Relaxed structures from a DFT study of an O vacancy in amorphous InGaZnO4 of low density (4.75 g/cm³)

They can include metastable forms and reference structures, such as a clean host or a free molecule. Learned potentials proposed many of the starting structures, and made any amorphous part.

A periodic cell (Ga24In24O95Zn24, charge +2), relaxed in r2SCAN:
167
Lattice="13.8357 0 0 0 13.8357 0 0 0 13.8357" pbc="T T T"
In 0.336 5.418 0.028
O 8.582 0.02 0.07
Zn 8.309 1.894 0.209
O 6.853 4.974 0.178
O 13.265 10.138 0.209
O 5.296 11.479 0.163
In 2.9 7.38 0.317
O 11.691 7.883 0.275
Zn 1.341 10.616 0.546
O 2.981 9.557 0.602
O 10.294 11.179 0.641
O 0.886 7.377 0.885
Ga 8.686 10.244 0.939
O 9.946 5.818 1.344
Zn 8.314 4.749 1.396
In 11.54 9.659 1.351
Zn 5.666 5.523 1.509
O 8.876 2.926 1.679
Zn 8.834 7.481 1.679
O 4.168 6.721 1.801
Zn 8.117 13.196 1.811
Ga 5.771 11.732 1.904
O 13.381 5.241 1.978
O 7.588 11.273 1.955
O 6.15 13.515 2.165
Zn 11.592 5.656 2.365
O 9.634 9.173 2.425
O 7.343 6.422 2.469
O 1.216 10.769 2.524
Zn 0.694 6.645 2.725
O 4.718 4.347 2.961
O 4.583 11.126 3.115
O 12.093 10.318 3.215
O 8.869 0.368 3.296
Ga 8.531 2.211 3.324
O 6.707 2.273 3.52
Ga 3.865 5.916 3.453
Ga 2.799 10.909 3.458
Ga 13.819 9.948 3.602
Ga 5.981 0.586 3.712
O 0.157 8.123 3.877
O 11.268 6.482 4.012
O 2.155 6.198 4.084
O 4.406 1.357 4.215
Ga 6.743 6.89 4.185
Ga 5.104 3.151 4.324
O 3.099 9.291 4.316
In 10.302 10.079 4.289
O 6.621 8.707 4.378
Zn 4.962 9.669 4.561
O 2.317 12.309 4.62
O 9.248 3.07 4.818
O 5.049 6.407 4.804
O 8.817 11.451 4.887
Ga 8.611 13.27 4.879
Zn 3.245 0.108 5.03
Zn 9.751 6.912 4.963
Zn 12.707 7.066 5.033
O 8.103 6.023 5.165
O 6.795 13.551 5.189
In 1.765 8.186 5.434
O 0.399 10.241 5.426
O 3.62 3.702 5.633
O 9.336 8.71 5.594
O 6.309 3.844 5.685
Ga 8.089 4.252 5.684
O 12.54 2.228 5.789
Zn 1.91 5.207 5.752
In 7.586 9.916 5.773
Ga 0.982 11.964 5.807
O 13.374 13.166 5.75
O 9.938 0.199 5.919
O 1.816 1.185 5.885
Zn 10.522 2.096 5.949
O 5.763 10.834 6.008
O 11.354 10.795 5.987
Ga 0.037 1.06 6.234
O 0.401 6.649 6.227
In 11.407 12.73 6.407
O 11.721 8.017 6.538
Ga 5.85 12.582 6.525
Ga 2.654 2.574 6.748
Zn 13.068 3.859 6.662
In 4.989 5.183 6.666
Zn 12.738 9.731 6.714
O 4.242 13.403 6.672
O 1.164 3.806 7.01
O 11.735 5.126 7.041
O 2.57 8.868 7.226
O 3.021 5.832 7.301
O 8.663 4.275 7.467
O 1.373 11.979 7.617
O 5.59 6.959 7.684
In 9.989 8.62 7.717
O 10.609 2.514 7.905
In 12.864 6.869 7.899
O 7.931 9.581 7.874
O 6.954 12.665 8.022
O 13.811 1.093 8.131
Ga 10.464 4.346 8.151
O 3.341 1.803 8.307
In 3.69 7.578 8.338
Zn 11.98 1.444 8.384
O 5.314 3.942 8.402
O 13.569 9.186 8.36
Zn 1.544 10.035 8.362
O 11.722 13.281 8.426
In 3.133 13.386 8.372
O 8.856 7.093 8.551
In 7.282 3.576 8.83
In 1.668 5.064 8.796
O 10.802 10.204 8.839
In 6.952 7.928 8.856
Zn 7.824 11.091 9.007
In 0.051 12.995 8.975
O 3.763 11.552 9.177
O 13.586 5.487 9.287
Ga 7.532 13.659 9.431
Ga 4.124 3.024 9.499
O 11.682 7.639 9.492
O 7.483 1.639 9.59
O 4.92 8.57 9.831
Ga 12.285 9.407 9.764
O 10.638 4.933 9.851
O 2.457 6.771 9.887
In 10.901 12.009 9.891
Ga 4.846 10.425 10.041
O 8.887 12.507 9.954
O 1.823 13.373 10.018
O 13.073 11.425 10.1
O 2.717 3.972 10.168
O 1.865 9.739 10.26
In 9.033 6.208 10.438
O 7.65 4.673 10.518
O 6.606 10.696 10.464
In 12.266 6.075 10.848
O 7.295 7.64 10.944
O 5.167 2.754 10.998
Ga 1.789 8.075 11.03
In 2.315 11.631 11.047
O 6.415 13.597 11.039
Ga 6.532 1.572 11.267
Zn 3.078 5.3 11.524
O 11.657 9.736 11.541
Ga 5.153 7.639 11.554
O 4.943 5.832 11.667
O 0.146 7.576 11.691
O 4.214 10.998 11.753
O 10.349 6.779 11.906
O 11.347 12.665 11.856
In 6.362 4.382 12.125
O 3.294 8.041 12.176
In 6.325 11.906 12.22
Zn 7.577 9.039 12.293
In 12.951 11.302 12.272
O 7.295 2.482 12.606
Zn 10.518 8.58 12.58
O 12.495 5.172 12.734
O 1.123 11.684 12.725
O 5.714 8.807 12.892
O 8.103 11 12.853
In 9.662 12.44 12.939
O 2.272 5.457 13.24
Ga 4.344 9.982 13.342
Zn 13.486 8.275 13.394
Zn 10.968 6.014 13.587
O 8.812 8.621 13.795

A periodic cell (Ga24In24O95Zn24, charge +2), relaxed in HSE06:
167
Lattice="13.8357 0 0 0 13.8357 0 0 0 13.8357" pbc="T T T"
In 0.335 5.392 0.048
O 8.649 0.049 0.099
O 5.298 11.484 0.144
Zn 8.36 1.92 0.193
O 6.844 4.957 0.185
O 13.26 10.153 0.19
In 2.884 7.37 0.314
O 11.684 7.912 0.267
Zn 1.331 10.652 0.543
O 2.954 9.55 0.552
O 10.293 11.186 0.643
O 0.882 7.349 0.887
Ga 8.688 10.254 0.932
O 9.96 5.825 1.343
In 11.543 9.681 1.337
Zn 8.317 4.765 1.398
Zn 5.653 5.511 1.512
O 8.887 2.944 1.69
Zn 8.839 7.493 1.667
O 4.145 6.709 1.796
Zn 8.112 13.206 1.81
O 7.576 11.28 1.929
Ga 5.762 11.741 1.888
O 13.376 5.225 1.983
O 6.143 13.514 2.17
Zn 11.578 5.606 2.407
O 9.636 9.191 2.415
O 7.341 6.433 2.468
O 1.212 10.767 2.528
Zn 0.693 6.635 2.733
O 4.702 4.343 2.965
O 4.566 11.107 3.075
O 12.091 10.291 3.209
O 8.857 0.377 3.301
Ga 8.529 2.22 3.324
O 6.708 2.281 3.52
Ga 3.861 5.914 3.457
Ga 2.79 10.92 3.466
Ga 13.817 9.945 3.604
Ga 5.987 0.599 3.708
O 0.158 8.123 3.886
O 2.159 6.2 4.098
O 11.274 6.429 4.055
O 4.411 1.359 4.211
Ga 6.743 6.882 4.187
Ga 5.098 3.153 4.327
O 3.086 9.315 4.341
In 10.296 10.097 4.275
O 6.612 8.696 4.4
Zn 4.961 9.685 4.549
O 2.303 12.322 4.613
O 9.239 3.07 4.823
O 5.055 6.387 4.803
O 8.81 11.452 4.871
Ga 8.612 13.274 4.877
Zn 3.227 0.13 5.032
Zn 9.755 6.912 4.983
Zn 12.705 7.077 5.049
O 8.107 6.014 5.159
O 6.799 13.564 5.187
In 1.759 8.196 5.439
O 0.387 10.25 5.424
O 3.623 3.695 5.65
O 9.342 8.725 5.581
O 6.307 3.851 5.683
Ga 8.087 4.249 5.695
O 13.373 13.169 5.748
O 12.551 2.233 5.766
Zn 1.92 5.214 5.774
In 7.583 9.92 5.756
Ga 0.978 11.967 5.806
O 9.955 0.186 5.902
O 1.805 1.202 5.896
Zn 10.536 2.091 5.932
O 11.349 10.804 5.97
O 5.78 10.861 5.981
Ga 0.028 1.061 6.237
O 0.404 6.668 6.244
In 11.418 12.729 6.397
Ga 5.845 12.601 6.516
O 11.709 8.011 6.564
Zn 13.073 3.846 6.666
In 4.993 5.17 6.677
Zn 12.723 9.73 6.717
O 4.229 13.399 6.671
Ga 2.649 2.579 6.766
O 1.169 3.812 7.033
O 11.747 5.117 7.064
O 2.566 8.847 7.233
O 3.036 5.811 7.322
O 8.662 4.269 7.478
O 1.366 11.984 7.613
O 5.588 6.942 7.704
In 9.972 8.639 7.699
O 10.626 2.515 7.89
In 12.858 6.852 7.906
O 7.908 9.576 7.854
O 6.92 12.689 8.027
O 13.778 1.08 8.13
Ga 10.468 4.335 8.156
O 3.347 1.8 8.315
In 3.691 7.565 8.334
Zn 11.938 1.398 8.423
O 5.334 3.922 8.405
O 13.56 9.206 8.365
Zn 1.546 10.025 8.372
O 11.712 13.252 8.415
In 3.141 13.374 8.374
O 8.868 7.121 8.562
In 7.292 3.576 8.846
In 1.678 5.063 8.818
O 10.8 10.18 8.842
In 6.953 7.921 8.851
Zn 7.785 11.1 8.98
In 0.059 12.999 8.971
O 3.757 11.55 9.181
O 13.6 5.483 9.293
Ga 7.545 13.665 9.427
Ga 4.138 3.016 9.504
O 11.72 7.612 9.513
O 7.498 1.642 9.591
O 4.91 8.565 9.829
Ga 12.281 9.384 9.761
O 10.637 4.926 9.854
O 2.452 6.782 9.868
In 10.902 11.988 9.883
O 8.9 12.5 9.884
Ga 4.825 10.414 10.048
O 1.831 13.367 10.005
O 13.069 11.462 10.099
O 2.738 3.974 10.172
O 1.865 9.745 10.278
In 9.045 6.212 10.428
O 7.662 4.684 10.52
O 6.583 10.705 10.453
In 12.278 6.052 10.85
O 7.295 7.644 10.924
O 5.185 2.746 11.001
Ga 1.789 8.068 11.025
In 2.307 11.639 11.05
O 6.462 13.602 11.058
Ga 6.555 1.576 11.27
Ga 5.135 7.628 11.546
O 11.673 9.747 11.524
Zn 3.096 5.269 11.563
O 4.959 5.819 11.677
O 0.158 7.576 11.701
O 4.197 11.001 11.751
O 11.326 12.65 11.846
O 10.348 6.778 11.896
In 6.387 4.385 12.127
O 3.286 7.985 12.174
In 6.324 11.898 12.202
Zn 7.559 9.03 12.296
In 12.95 11.315 12.255
O 7.33 2.495 12.591
Zn 10.534 8.58 12.56
O 12.508 5.177 12.738
O 1.108 11.719 12.713
O 8.109 11.033 12.839
O 5.694 8.811 12.871
In 9.671 12.454 12.96
O 2.261 5.426 13.267
Ga 4.339 9.991 13.339
Zn 13.491 8.275 13.401
Zn 10.975 6.031 13.582
O 8.805 8.643 13.785

A periodic cell (Ga24In24O95Zn24, charge +2), relaxed in r2SCAN:
167
Lattice="13.8357 0 0 0 13.8357 0 0 0 13.8357" pbc="T T T"
O 8.817 0.086 0.078
Zn 9.061 1.926 0.069
In 13.269 5.884 0.184
O 8.537 8.497 0.165
O 13.277 10.153 0.187
O 5.331 11.57 0.232
O 6.974 5.005 0.353
O 11.92 7.701 0.399
In 2.935 7.585 0.635
O 2.996 9.678 0.645
Zn 1.303 10.712 0.573
O 10.302 11.057 0.578
Zn 8.692 4.53 1.013
O 1.109 6.815 0.96
Ga 8.684 10.199 0.976
In 11.579 9.6 1.318
O 9.746 6.08 1.39
Zn 5.812 5.496 1.723
O 9.194 2.856 1.768
Zn 8.161 13.296 1.774
O 4.201 6.684 1.911
Zn 8.516 7.537 2.047
O 7.652 11.334 1.971
Ga 5.836 11.779 1.987
O 13.028 5.327 2.164
O 6.209 13.559 2.215
O 9.659 9.157 2.445
Zn 11.254 5.82 2.491
O 1.228 10.804 2.54
Zn 0.67 6.423 2.82
O 7.067 6.617 2.765
O 4.769 4.352 3.035
O 12.096 10.324 3.194
O 4.61 11.178 3.164
O 8.886 0.403 3.313
Ga 8.571 2.257 3.348
O 6.745 2.323 3.537
Ga 2.816 10.968 3.469
Ga 3.86 5.869 3.556
Ga 13.82 9.92 3.561
Ga 6.044 0.628 3.765
O 0.155 8.097 3.792
O 2.14 6.198 4.132
O 11.11 6.536 4.209
O 4.468 1.343 4.333
O 3.092 9.348 4.337
In 10.319 10.064 4.277
Ga 5.128 3.146 4.388
Ga 6.596 6.973 4.484
O 6.475 8.778 4.672
O 2.361 12.296 4.708
Zn 4.887 9.845 4.784
O 9.216 3.098 4.894
O 8.873 11.484 4.88
Ga 8.653 13.299 4.874
O 4.913 6.403 5.003
Zn 12.666 7.166 4.989
Zn 3.258 0.119 5.177
Zn 9.64 6.88 5.258
O 6.864 13.622 5.26
O 1.66 1.326 5.367
O 7.967 6.043 5.4
In 1.746 8.25 5.432
O 0.379 10.178 5.396
O 3.616 3.775 5.562
O 9.27 8.777 5.561
O 13.371 13.082 5.622
O 12.451 2.204 5.736
O 6.29 3.779 5.818
Ga 8.058 4.239 5.792
Zn 1.836 5.369 5.849
In 7.583 10.061 5.825
Ga 0.992 11.891 5.833
O 9.984 0.171 5.926
Ga 13.823 1.014 5.986
Zn 10.462 2.078 5.979
O 11.295 10.693 6.12
O 5.789 11.004 6.135
O 0.356 6.76 6.216
Ga 2.417 2.65 6.376
In 11.438 12.674 6.367
Zn 13.012 3.823 6.604
O 11.71 8.029 6.59
Ga 5.936 12.748 6.657
In 4.965 5.116 6.766
Zn 12.818 9.694 6.752
O 4.269 13.429 6.806
O 1.078 3.899 6.917
O 11.707 5.065 7.149
O 2.58 8.855 7.261
O 3.041 5.799 7.384
O 8.697 4.241 7.558
In 10.002 8.893 7.588
O 1.199 11.755 7.632
O 5.643 6.885 7.838
O 0.055 1.1 7.895
O 2.963 1.782 7.872
In 12.822 6.806 7.893
O 7.948 9.7 7.915
O 10.596 2.419 7.962
Zn 12.078 1.433 8.236
O 7.003 12.839 8.189
Ga 10.477 4.229 8.256
O 9.03 7.166 8.268
O 11.788 13.296 8.336
In 3.736 7.594 8.366
O 13.558 9.053 8.426
Zn 1.547 9.958 8.487
O 5.295 3.881 8.581
In 3.464 13.504 8.678
In 1.797 4.999 8.907
In 7.097 7.9 8.853
In 0.192 13.097 8.881
In 7.32 3.707 8.988
O 10.857 10.178 9.003
Ga 3.996 2.632 9.067
Zn 7.82 11.187 9.085
O 13.704 5.46 9.239
O 3.631 11.41 9.208
O 11.669 7.461 9.638
Ga 7.718 13.782 9.608
O 7.464 1.758 9.694
Ga 12.296 9.258 9.789
O 4.586 1.091 9.881
O 2.529 6.757 9.886
In 11.056 12.084 9.863
O 10.768 4.745 10.002
O 4.913 8.558 9.961
O 9.011 12.532 10.025
O 1.896 13.387 10.038
O 2.941 3.758 10.104
Ga 4.823 10.418 10.118
O 13.203 11.689 10.136
In 9.476 6.599 10.22
O 7.92 5.071 10.382
O 1.733 9.585 10.45
O 6.54 10.867 10.484
O 7.926 8.02 10.751
Ga 6.002 1.543 10.95
In 12.51 5.929 10.88
Zn 4.346 4.599 10.987
In 2.234 11.578 11.035
Ga 1.759 7.862 11.126
O 6.766 13.754 11.343
O 12.159 9.652 11.548
O 5.716 3.189 11.595
O 5.386 5.948 11.675
Ga 4.861 7.664 11.666
O 4.162 11.044 11.811
O 0.189 7.188 11.904
O 11.345 12.656 11.883
O 10.403 6.376 12.037
Zn 10.539 4.372 12.137
In 7.112 4.656 12.223
Zn 7.595 9.036 12.313
In 13.035 11.462 12.262
In 6.325 11.979 12.266
O 3.137 7.737 12.393
O 12.482 4.682 12.556
Zn 13.042 8.559 12.839
O 5.644 8.857 12.845
O 1.179 11.8 12.794
O 9.024 3.538 12.882
O 8.05 10.974 12.914
In 9.642 12.341 12.897
Ga 4.39 10.116 13.421
Zn 10.063 7.266 13.642

A periodic cell (Ga24In24O95Zn24, charge +2), relaxed in HSE06:
167
Lattice="13.8357 0 0 0 13.8357 0 0 0 13.8357" pbc="T T T"
O 8.843 0.087 0.095
Zn 9.112 1.926 0.097
In 13.267 5.894 0.187
O 8.549 8.502 0.165
O 13.262 10.187 0.169
O 5.338 11.565 0.21
O 6.983 4.985 0.359
O 11.929 7.726 0.389
In 2.928 7.577 0.618
O 2.98 9.662 0.6
Zn 1.296 10.732 0.564
O 10.295 11.06 0.614
O 1.114 6.802 0.947
Zn 8.71 4.524 1.005
Ga 8.686 10.189 0.995
In 11.586 9.611 1.312
O 9.761 6.075 1.403
Zn 5.803 5.493 1.716
O 9.219 2.862 1.79
Zn 8.148 13.294 1.778
O 4.173 6.667 1.897
Zn 8.512 7.526 2.03
O 7.633 11.329 1.952
Ga 5.821 11.78 1.968
O 13.029 5.326 2.147
O 6.197 13.552 2.218
Zn 11.251 5.772 2.531
O 9.658 9.159 2.454
O 1.229 10.792 2.539
Zn 0.683 6.415 2.812
O 7.044 6.64 2.755
O 4.757 4.344 3.031
O 4.593 11.154 3.128
O 12.097 10.29 3.191
O 8.872 0.403 3.316
Ga 8.572 2.258 3.354
O 6.747 2.326 3.532
Ga 2.807 10.972 3.479
Ga 3.856 5.861 3.552
Ga 13.823 9.91 3.559
Ga 6.047 0.636 3.76
O 0.16 8.09 3.799
O 2.143 6.189 4.137
O 4.473 1.346 4.327
O 11.127 6.462 4.256
In 10.315 10.081 4.272
Ga 5.122 3.148 4.386
O 3.083 9.367 4.364
Ga 6.595 6.963 4.481
O 6.477 8.763 4.702
O 2.348 12.304 4.704
Zn 4.899 9.847 4.763
O 9.208 3.095 4.9
O 8.862 11.48 4.87
Ga 8.652 13.296 4.874
O 4.918 6.385 4.995
Zn 12.668 7.173 5
Zn 3.248 0.135 5.176
Zn 9.649 6.894 5.261
O 6.866 13.631 5.256
O 1.658 1.343 5.386
O 7.981 6.035 5.372
In 1.74 8.264 5.441
O 0.374 10.18 5.388
O 3.622 3.774 5.573
O 9.288 8.79 5.568
O 13.372 13.096 5.615
O 12.461 2.216 5.707
O 6.29 3.794 5.805
Ga 8.059 4.241 5.795
In 7.587 10.057 5.82
Ga 0.98 11.894 5.825
O 9.997 0.162 5.905
Zn 1.846 5.381 5.866
Ga 13.818 1.025 5.984
Zn 10.478 2.074 5.96
O 11.308 10.716 6.087
O 5.81 11.021 6.105
O 0.366 6.78 6.23
Ga 2.416 2.664 6.392
In 11.45 12.682 6.357
Zn 13.015 3.824 6.592
O 11.707 8.032 6.608
Ga 5.928 12.758 6.643
In 4.969 5.112 6.766
Zn 12.806 9.704 6.755
O 4.259 13.427 6.809
O 1.081 3.909 6.926
O 11.726 5.069 7.172
O 2.578 8.835 7.27
O 3.057 5.782 7.407
O 8.695 4.244 7.564
In 9.995 8.882 7.596
O 1.155 11.737 7.622
O 5.644 6.889 7.846
O 0.025 1.092 7.891
O 2.978 1.796 7.879
O 10.611 2.435 7.943
In 12.829 6.81 7.897
O 7.94 9.695 7.905
O 6.969 12.859 8.189
Zn 12.043 1.394 8.272
Ga 10.484 4.233 8.253
O 9.025 7.175 8.296
O 11.771 13.277 8.325
In 3.74 7.586 8.365
O 13.546 9.056 8.43
Zn 1.537 9.948 8.486
O 5.324 3.86 8.562
In 3.498 13.521 8.691
In 7.096 7.907 8.846
In 1.805 5.013 8.928
In 0.209 13.106 8.871
In 7.331 3.697 8.989
O 10.858 10.176 8.986
Ga 4.008 2.651 9.068
Zn 7.795 11.202 9.06
O 13.718 5.481 9.248
O 3.655 11.437 9.218
O 11.673 7.451 9.639
Ga 7.713 13.787 9.6
O 7.457 1.761 9.714
Ga 12.277 9.242 9.781
O 4.587 1.109 9.891
O 2.516 6.782 9.873
In 11.05 12.078 9.859
O 10.766 4.747 10
O 4.898 8.554 9.967
O 9.017 12.544 9.952
O 1.912 13.384 10.015
O 2.949 3.769 10.109
Ga 4.816 10.411 10.124
O 13.189 11.76 10.143
In 9.447 6.577 10.235
O 7.92 5.026 10.411
O 1.745 9.611 10.454
O 6.535 10.86 10.477
O 7.896 7.994 10.748
In 12.518 5.939 10.875
Ga 6 1.53 10.968
In 2.249 11.598 11.034
Zn 4.319 4.542 11.103
Ga 1.761 7.883 11.12
O 6.761 13.738 11.336
O 12.173 9.687 11.522
O 5.703 3.153 11.665
O 5.373 5.924 11.711
Ga 4.86 7.645 11.664
O 4.16 11.044 11.807
O 0.184 7.222 11.885
O 11.32 12.637 11.883
O 10.391 6.374 12.031
Zn 10.545 4.368 12.108
In 7.104 4.625 12.241
In 13.041 11.49 12.244
Zn 7.595 9.025 12.318
In 6.343 11.964 12.254
O 3.136 7.708 12.384
O 12.496 4.713 12.55
Zn 13.03 8.586 12.821
O 5.635 8.852 12.833
O 1.176 11.82 12.776
O 9.049 3.531 12.894
O 8.07 10.982 12.9
In 9.659 12.338 12.945
Ga 4.388 10.114 13.409
Zn 10.08 7.251 13.651

A periodic cell (Ga24In24O95Zn24, charge +2), relaxed in r2SCAN:
167
Lattice="13.8357 0 0 0 13.8357 0 0 0 13.8357" pbc="T T T"
O 8.67 0.001 0.005
O 8.501 8.5 0.023
O 13.393 10.064 0.205
O 6.977 5.323 0.283
In 2.992 7.234 0.303
O 5.251 11.399 0.254
Zn 1.436 10.568 0.529
O 11.683 7.908 0.578
O 3.01 9.41 0.638
O 10.176 11.171 0.617
Zn 8.786 4.478 0.829
O 0.945 6.825 0.811
Ga 8.699 10.08 1.034
O 9.539 6.16 1.134
Zn 7.748 7.102 1.146
In 11.631 9.909 1.278
O 9.014 2.793 1.631
Zn 5.67 5.262 1.689
Zn 8.149 13.164 1.74
O 4.118 6.595 1.853
O 7.618 11.201 1.995
Ga 5.807 11.665 1.975
Zn 10.705 7.187 2.234
O 6.197 13.454 2.179
O 9.836 9.153 2.413
O 1.274 10.828 2.509
Zn 1.038 6.881 2.641
O 6.85 6.541 2.667
O 4.64 4.245 2.996
O 8.847 0.372 3.24
O 12.132 10.539 3.219
O 4.612 11.191 3.24
Ga 8.496 2.222 3.255
O 6.675 2.26 3.468
Ga 3.861 5.849 3.522
Ga 13.83 10.015 3.534
Ga 2.822 10.966 3.488
Ga 6.005 0.551 3.711
O 0.136 8.174 3.714
O 11.159 6.69 3.969
O 2.139 6.239 4.092
In 10.348 10.091 4.25
O 4.434 1.274 4.289
Ga 5.077 3.075 4.359
Ga 6.592 6.98 4.393
O 3.078 9.34 4.352
O 6.444 8.77 4.682
O 2.347 12.272 4.748
O 9.176 3.065 4.788
Zn 4.864 9.847 4.837
O 8.895 11.496 4.846
Ga 8.639 13.306 4.825
O 4.922 6.371 4.948
Zn 12.673 7.173 4.92
Zn 9.669 6.911 5.08
Zn 3.249 0.094 5.204
O 8.017 6.034 5.229
O 6.851 13.602 5.24
O 0.347 10.174 5.393
O 1.664 1.292 5.455
O 3.593 3.744 5.537
In 1.722 8.286 5.453
O 9.264 8.786 5.488
O 12.465 2.208 5.65
O 13.338 13.071 5.611
O 6.272 3.782 5.712
Ga 8.034 4.239 5.67
O 10.006 0.162 5.837
Zn 10.482 2.063 5.821
Zn 1.814 5.376 5.801
In 7.583 10.089 5.758
Ga 0.96 11.889 5.848
Ga 13.798 1 5.994
O 0.332 6.783 6.153
O 11.242 10.654 6.206
O 5.794 11.02 6.174
Ga 2.408 2.657 6.423
In 11.413 12.653 6.362
O 11.691 7.994 6.535
Zn 13.01 3.81 6.558
In 4.954 5.097 6.71
Ga 5.927 12.777 6.685
Zn 12.81 9.656 6.753
O 4.278 13.504 6.843
O 1.057 3.922 6.874
O 11.673 5.063 7.014
O 2.567 8.906 7.248
O 3.028 5.806 7.327
O 8.626 4.259 7.463
In 10.008 8.947 7.508
O 1.094 11.713 7.641
O 5.658 6.897 7.737
O 10.531 2.396 7.811
O 13.797 1.072 7.899
In 12.786 6.778 7.862
O 7.978 9.783 7.863
O 2.955 1.907 7.975
Ga 10.419 4.207 8.061
Zn 11.974 1.39 8.21
O 9.005 7.209 8.179
O 7.002 12.916 8.225
In 3.758 7.606 8.276
O 11.716 13.257 8.348
O 13.488 8.953 8.434
O 5.324 3.867 8.479
Zn 1.448 9.937 8.455
In 7.078 7.981 8.737
In 3.464 13.678 8.718
In 7.303 3.699 8.939
In 1.776 5.07 8.898
In 0.138 13.071 8.905
O 10.787 10.064 9.13
Zn 7.827 11.254 9.068
Ga 3.981 2.803 9.188
O 13.645 5.43 9.191
O 3.724 11.598 9.241
O 11.616 7.354 9.645
Ga 7.634 13.821 9.715
O 10.725 4.631 9.825
O 2.454 6.894 9.753
O 4.989 8.633 9.798
O 7.428 1.822 9.861
Ga 12.268 9.147 9.854
In 11.021 12.019 9.873
O 4.543 1.22 9.957
O 1.844 13.432 10.021
In 9.5 6.721 10.121
Ga 4.871 10.487 10.054
O 13.15 11.587 10.091
O 8.987 12.597 10.115
O 2.885 3.891 10.165
O 8.042 4.938 10.44
O 1.699 9.722 10.367
O 6.589 10.875 10.488
O 7.892 8.001 10.671
In 12.402 5.751 10.884
Ga 1.774 8.011 11.018
In 2.315 11.649 11.012
Ga 5.921 1.609 11.089
Zn 9.763 4.201 11.439
O 5.295 5.939 11.43
O 6.627 13.759 11.392
Ga 4.936 7.688 11.486
O 12.329 9.378 11.641
Zn 3.85 4.624 11.672
O 5.488 3.181 11.843
O 4.202 10.982 11.794
O 10.398 6.151 11.915
O 0.333 7.165 11.866
O 11.365 12.435 11.907
In 6.861 4.719 12.17
O 3.236 8.047 12.186
Zn 7.591 9.16 12.158
In 13.12 11.254 12.202
In 6.238 11.959 12.318
O 12.988 4.509 12.378
O 8.737 3.454 12.807
O 5.715 8.775 12.767
O 1.24 11.706 12.767
In 9.574 12.316 12.806
O 7.992 10.975 12.887
In 0.782 5.348 13.094
O 2.795 5.291 13.125
Zn 13.134 8.255 13.125
Zn 10.119 7.243 13.423
Ga 4.345 9.919 13.359
Zn 8.83 1.831 13.805
